Relaxed surfaces of FePd3 (P4/mmm)

Miller indices refer to the conventional cell with roughly a = 2.7 Å, c = 7.7 Å. A slab's termination, or an adsorbate's site, needn't be the most stable one. Unless it was free, the lattice is the bulk crystal's, which may come from another functional.

A (001) slab (2 Fe and 6 Pd atoms), relaxed in r2SCAN with the first 4 atoms held:
8
Lattice="2.7391 0 0 0 2.7391 0 0 0 27.5297" pbc="T T F"
Pd 1.37 1.37 10.7
Pd 0 0 12.743
Pd 1.37 1.37 14.786
Fe 0 0 16.567
Pd 1.37 1.37 7.164
Fe 0 0 8.914
Pd 1.37 1.37 18.339
Pd 0 0 20.354

A (102) slab (10 Fe and 30 Pd atoms), relaxed in r2SCAN:
40
Lattice="2.7391 0 0 0 18.8126 0 0 0 23.3397" pbc="T T F"
Pd 1.37 0.587 7.182
Pd 0 3.081 7.247
Pd 1.37 5.543 7.223
Pd 1.37 9.993 7.182
Pd 0 12.487 7.247
Pd 1.37 14.949 7.223
Fe 0 7.762 7.335
Fe 0 17.168 7.335
Fe 0 6.215 9.359
Pd 1.37 8.466 9.403
Fe 0 15.621 9.359
Pd 1.37 17.872 9.403
Pd 0 1.52 9.462
Pd 1.37 3.979 9.529
Pd 0 10.927 9.462
Pd 1.37 13.385 9.529
Pd 1.37 6.848 11.565
Pd 1.37 16.254 11.565
Fe 0 4.62 11.67
Pd 0 9.324 11.67
Fe 0 14.027 11.67
Pd 0 18.73 11.67
Pd 1.37 2.393 11.775
Pd 1.37 11.8 11.775
Pd 1.37 5.262 13.81
Pd 1.37 14.668 13.81
Pd 1.37 0.775 13.937
Pd 0 7.721 13.878
Pd 1.37 10.182 13.937
Pd 0 17.127 13.878
Fe 0 3.026 13.981
Fe 0 12.432 13.981
Fe 0 1.479 16.005
Fe 0 10.885 16.005
Pd 1.37 3.698 16.117
Pd 0 6.16 16.092
Pd 1.37 13.104 16.117
Pd 0 15.567 16.092
Pd 1.37 8.654 16.158
Pd 1.37 18.06 16.158

A (101) slab (8 Fe and 24 Pd atoms), relaxed in r2SCAN:
32
Lattice="2.7391 0 0 0 16.2444 0 0 0 24.5947" pbc="T T F"
Fe 0 16.153 7.381
Pd 1.37 14.045 7.78
Pd 1.37 6.059 7.941
Pd 0 11.7 8.44
Pd 0 3.683 8.471
Pd 1.37 1.324 8.953
Pd 1.37 9.321 9.002
Fe 0 7.267 9.693
Fe 0 15.32 9.657
Pd 1.37 13.175 10.396
Pd 1.37 5.128 10.472
Pd 0 2.699 11.022
Pd 0 10.78 11.004
Pd 1.37 0.29 11.558
Pd 1.37 8.392 11.611
Fe 0 14.399 12.232
Fe 0 6.273 12.362
Pd 1.37 4.138 13.036
Pd 1.37 12.28 12.983
Pd 0 1.728 13.573
Pd 0 9.891 13.59
Pd 1.37 15.545 14.122
Pd 1.37 7.497 14.199
Fe 0 5.352 14.938
Fe 0 13.404 14.901
Pd 1.37 3.104 15.641
Pd 1.37 11.35 15.591
Pd 0 0.745 16.124
Pd 0 8.972 16.155
Pd 1.37 14.613 16.653
Pd 1.37 6.627 16.815
Fe 0 4.518 17.214

A (100) slab (8 Fe and 24 Pd atoms), relaxed in r2SCAN:
32
Lattice="2.7391 0 0 0 15.2928 0 0 0 25.2366" pbc="T T F"
Pd 1.37 6.003 7.246
Pd 1.37 9.29 7.246
Pd 0 3.942 8.508
Pd 0 11.351 8.508
Fe 0 7.646 8.582
Fe 0 0 8.697
Pd 1.37 1.869 9.713
Pd 1.37 13.423 9.713
Pd 1.37 5.92 9.979
Pd 1.37 9.373 9.979
Fe 0 0 11.114
Pd 0 3.842 11.252
Pd 0 11.451 11.252
Fe 0 7.646 11.389
Pd 1.37 1.77 12.516
Pd 1.37 13.523 12.516
Pd 1.37 5.877 12.72
Pd 1.37 9.416 12.72
Fe 0 0 13.847
Pd 0 3.805 13.984
Pd 0 11.488 13.984
Fe 0 7.646 14.123
Pd 1.37 1.727 15.257
Pd 1.37 13.566 15.257
Pd 1.37 5.777 15.524
Pd 1.37 9.516 15.524
Fe 0 7.646 16.54
Fe 0 0 16.654
Pd 0 3.705 16.729
Pd 0 11.588 16.729
Pd 1.37 1.644 17.99
Pd 1.37 13.649 17.99

A (103) slab (12 Fe and 36 Pd atoms, net moment 0.3 μB), relaxed in r2SCAN:
48
Lattice="2.7391 0 0 0 22.4493 0 0 0 25.4756" pbc="T T F"
Pd 0 20.029 7.269
Pd 1.37 11.213 7.773
Pd 1.37 22.393 7.766
Fe 0 2.098 8.143
Fe 0 13.335 8.17
Pd 1.37 15.471 8.429
Pd 1.37 4.228 8.451
Pd 0 17.862 8.905
Pd 0 6.601 9.023
Pd 1.37 8.983 9.509
Pd 1.37 20.244 9.63
Fe 0 11.174 9.971
Fe 0 22.417 9.993
Pd 1.37 2.197 10.328
Pd 1.37 13.433 10.334
Pd 0 15.844 10.825
Pd 0 4.603 10.87
Pd 1.37 6.997 11.436
Pd 1.37 18.207 11.386
Fe 0 9.188 11.782
Fe 0 20.407 11.88
Pd 1.37 0.203 12.216
Pd 1.37 11.423 12.183
Pd 0 2.603 12.742
Pd 0 13.83 12.733
Pd 1.37 5.01 13.292
Pd 1.37 16.23 13.26
Fe 0 18.476 13.595
Fe 0 7.245 13.693
Pd 1.37 9.436 14.04
Pd 1.37 20.676 14.09
Pd 0 11.831 14.605
Pd 0 0.59 14.65
Pd 1.37 3.001 15.142
Pd 1.37 14.237 15.148
Fe 0 5.26 15.504
Fe 0 16.466 15.482
Pd 1.37 18.639 15.846
Pd 1.37 7.451 15.967
Pd 0 9.832 16.453
Pd 0 21.021 16.571
Pd 1.37 0.963 17.047
Pd 1.37 12.206 17.025
Fe 0 3.098 17.306
Fe 0 14.336 17.332
Pd 1.37 5.221 17.703
Pd 1.37 16.49 17.71
Pd 0 18.854 18.207
